Relaxed structures: Pnma PtSi(101) on Fm-3m Cu(111)

3 cells of PtSi(101) on 16 of Cu(111), with [1-1-1] along [2-1-1]; the film is strained by +2.1% and −2.1% in the plane and −0.2% along its normal. The learned potential PET-MAD placed the film on the substrate, for up to three pairs of terminations. DFT then relaxed up to 6 Å on each side of the interface, with the rest of the substrate held and the rest of the film rigid, and the same atoms of each slab alone.

The interface (96 Cu, 36 Pt and 36 Si atoms), relaxed in r2SCAN+rVV10:
168
Lattice="-7.5718 4.3716 0 -8.8338 -6.5574 0 0 0 35.84" pbc="T T F"
Cu -11.357 -3.648 6.532
Cu -8.833 -3.648 6.532
Cu -6.309 -3.648 6.532
Cu -15.143 -1.462 6.532
Cu -12.619 -1.462 6.532
Cu -10.095 -1.462 6.532
Cu -7.571 -1.462 6.532
Cu -5.047 -1.462 6.532
Cu -2.523 -1.462 6.532
Cu -11.357 0.724 6.532
Cu -8.833 0.724 6.532
Cu -6.309 0.724 6.532
Cu -3.785 0.724 6.532
Cu -1.261 0.724 6.532
Cu -7.571 2.909 6.532
Cu -5.047 2.909 6.532
Cu -8.834 -5.106 8.559
Cu -12.62 -2.92 8.559
Cu -10.096 -2.92 8.559
Cu -7.572 -2.92 8.559
Cu -5.048 -2.92 8.559
Cu -13.882 -0.734 8.559
Cu -11.358 -0.734 8.559
Cu -8.834 -0.734 8.559
Cu -6.31 -0.734 8.559
Cu -3.786 -0.734 8.559
Cu -1.262 -0.734 8.559
Cu -10.096 1.452 8.559
Cu -7.572 1.452 8.559
Cu -5.048 1.452 8.559
Cu -2.524 1.452 8.559
Cu -6.31 3.638 8.559
Cu -12.615 -4.369 10.592
Cu -10.091 -4.369 10.592
Cu -7.567 -4.369 10.592
Cu -16.401 -2.184 10.592
Cu -13.877 -2.184 10.592
Cu -11.353 -2.184 10.592
Cu -8.829 -2.184 10.592
Cu -6.305 -2.184 10.592
Cu -3.781 -2.184 10.592
Cu -12.615 0.002 10.592
Cu -10.091 0.002 10.592
Cu -7.567 0.002 10.592
Cu -5.043 0.002 10.592
Cu -2.519 0.002 10.592
Cu -8.829 2.188 10.592
Cu -6.305 2.188 10.592
Cu -10.076 -5.829 12.642
Cu -8.817 -3.65 12.644
Cu -11.357 -3.648 12.637
Cu -6.293 -3.648 12.644
Cu -12.615 -1.459 12.623
Cu -10.08 -1.467 12.637
Cu -2.519 -1.467 12.644
Cu -11.356 0.728 12.648
Cu -8.836 0.722 12.646
Cu -6.306 0.716 12.645
Cu -3.77 0.722 12.634
Cu -7.558 2.899 12.636
Cu -5.042 2.909 12.628
Cu -15.146 -1.463 12.659
Cu -7.566 -1.459 12.653
Cu -5.048 -1.458 12.652
Cu -1.244 -0.739 14.648
Cu -11.317 -5.101 14.676
Cu -8.833 -5.077 14.748
Cu -12.63 -2.895 14.674
Cu -10.084 -2.948 14.662
Cu -7.534 -2.928 14.681
Cu -5.044 -2.892 14.717
Cu -13.881 -0.746 14.681
Cu -11.332 -0.741 14.656
Cu -8.829 -0.722 14.716
Cu -6.321 -0.735 14.725
Cu -3.784 -0.737 14.695
Cu -10.115 1.444 14.713
Cu -7.579 1.441 14.697
Cu -5.036 1.445 14.652
Cu -6.285 3.628 14.694
Cu -8.798 -2.269 16.634
Cu -12.574 -0.06 16.631
Cu -3.761 2.154 16.617
Cu -11.291 -2.219 16.666
Cu -5.032 -0.017 16.732
Cu -2.497 0.02 16.666
Cu -8.846 2.185 16.692
Cu -6.306 2.195 16.696
Cu -7.588 4.325 16.678
Cu -7.488 -4.366 16.776
Cu -6.322 -2.161 16.823
Cu -3.82 -2.207 16.849
Cu -10.093 0.003 16.796
Cu -7.59 -0.032 16.835
Cu -13.848 -2.194 16.854
Cu -10.027 -4.389 17.062
Si -3.733 0.797 18.695
Si -11.564 -0.945 18.754
Si -8.615 1.178 18.849
Pt -8.282 -5.568 18.901
Pt -5.359 -3.351 18.888
Pt -12.033 -3.347 18.881
Si -14.502 -3.233 18.895
Pt -9.148 -1.178 18.901
Pt -2.405 -1.196 18.887
Pt -6.187 0.94 18.919
Si -6.704 -1.435 19.388
Si -9.631 -3.645 19.484
Si -7.001 -4.217 20.375
Si -4.085 -1.989 20.366
Si -1.171 0.177 20.362
Si -12.66 -2.528 21.035
Si -9.751 -0.334 21.058
Si -6.772 1.814 21.056
Pt -11.219 -4.466 21.304
Pt -15.067 -2.353 21.286
Pt -8.353 -2.324 21.271
Pt -5.471 -0.219 21.332
Pt -12.144 -0.147 21.294
Pt -9.177 2.03 21.287
Pt -7.051 -4.222 22.815
Pt -4.086 -2.044 22.831
Pt -1.153 0.139 22.813
Pt -4.939 2.298 22.834
Pt -10.839 -2.034 22.855
Pt -7.922 0.125 22.859
Si -3.566 0.36 22.923
Si -9.458 -4.005 22.978
Si -6.512 -1.825 22.972
Si -15.115 -2.284 23.678
Si -12.17 -0.098 23.678
Si -9.226 2.088 23.678
Si -12.48 -2.911 24.425
Si -9.535 -0.725 24.425
Si -6.591 1.461 24.425
Si -7.618 -3.389 25.14
Si -4.674 -1.203 25.14
Si -1.729 0.983 25.14
Pt -13.799 -0.97 25.247
Pt -10.854 1.216 25.247
Pt -7.91 3.401 25.247
Pt -10.023 -3.181 25.313
Pt -7.079 -0.995 25.313
Pt -4.134 1.191 25.313
Pt -8.683 -5.153 26.821
Pt -5.739 -2.967 26.821
Pt -12.499 -2.9 26.809
Pt -2.794 -0.781 26.821
Pt -9.555 -0.714 26.809
Pt -6.61 1.472 26.809
Si -14.87 -2.761 27.092
Si -11.925 -0.575 27.092
Si -8.981 1.611 27.092
Si -9.984 -3.274 27.773
Si -7.039 -1.088 27.773
Si -4.095 1.098 27.773
Si -7.324 -3.92 28.625
Si -4.38 -1.734 28.625
Si -1.435 0.452 28.625
Pt -11.604 -4.17 29.189
Pt -15.363 -2.03 29.238
Pt -8.66 -1.984 29.189
Pt -12.419 0.156 29.238
Pt -5.715 0.201 29.189
Pt -9.474 2.342 29.238
Si -12.972 -2.182 29.346
Si -10.027 0.004 29.346
Si -7.082 2.189 29.346

The strained slab of Pnma PtSi(101) alone (36 Pt and 36 Si atoms), relaxed in r2SCAN+rVV10:
72
Lattice="-7.5718 4.3716 0 -8.8338 -6.5574 0 0 0 24" pbc="T T F"
Si -14.55 -3.103 6.662
Si -11.605 -0.917 6.662
Si -8.661 1.269 6.662
Pt -12.178 -3.208 6.808
Pt -9.233 -1.022 6.808
Pt -6.288 1.163 6.808
Pt -8.365 -5.514 6.905
Pt -5.421 -3.328 6.905
Pt -2.476 -1.142 6.905
Si -9.717 -3.588 7.468
Si -6.772 -1.403 7.468
Si -3.827 0.783 7.468
Si -7.075 -4.177 8.291
Si -4.131 -1.992 8.291
Si -1.186 0.194 8.291
Si -12.712 -2.537 8.971
Si -9.768 -0.351 8.971
Si -6.823 1.835 8.971
Pt -11.341 -4.495 9.243
Pt -8.397 -2.309 9.243
Pt -5.452 -0.123 9.243
Pt -15.082 -2.408 9.255
Pt -12.138 -0.223 9.255
Pt -9.193 1.963 9.255
Pt -7.053 -4.28 10.756
Pt -10.831 -2.112 10.825
Pt -4.108 -2.095 10.756
Pt -7.887 0.074 10.825
Pt -1.163 0.091 10.756
Pt -4.942 2.259 10.825
Si -9.456 -4.076 10.926
Si -6.511 -1.89 10.926
Si -3.567 0.295 10.926
Si -15.109 -2.336 11.629
Si -12.165 -0.15 11.629
Si -9.22 2.036 11.629
Si -12.475 -2.963 12.375
Si -9.53 -0.777 12.375
Si -6.585 1.409 12.375
Si -7.613 -3.441 13.091
Si -4.668 -1.255 13.091
Si -1.724 0.931 13.091
Pt -13.793 -1.022 13.197
Pt -10.849 1.164 13.197
Pt -7.904 3.349 13.197
Pt -10.018 -3.233 13.264
Pt -7.073 -1.047 13.264
Pt -4.129 1.139 13.264
Pt -8.678 -5.205 14.771
Pt -12.494 -2.952 14.759
Pt -5.733 -3.019 14.771
Pt -9.549 -0.766 14.759
Pt -2.789 -0.833 14.771
Pt -6.605 1.42 14.759
Si -14.865 -2.813 15.043
Si -11.92 -0.627 15.043
Si -8.976 1.559 15.043
Si -9.979 -3.326 15.723
Si -7.034 -1.14 15.723
Si -4.089 1.046 15.723
Si -7.319 -3.972 16.576
Si -4.374 -1.786 16.576
Si -1.43 0.4 16.576
Pt -11.599 -4.222 17.139
Pt -8.654 -2.036 17.139
Pt -5.71 0.149 17.139
Pt -15.358 -2.081 17.188
Pt -12.413 0.104 17.188
Pt -9.469 2.29 17.188
Si -12.966 -2.234 17.296
Si -10.022 -0.048 17.296
Si -7.077 2.138 17.296
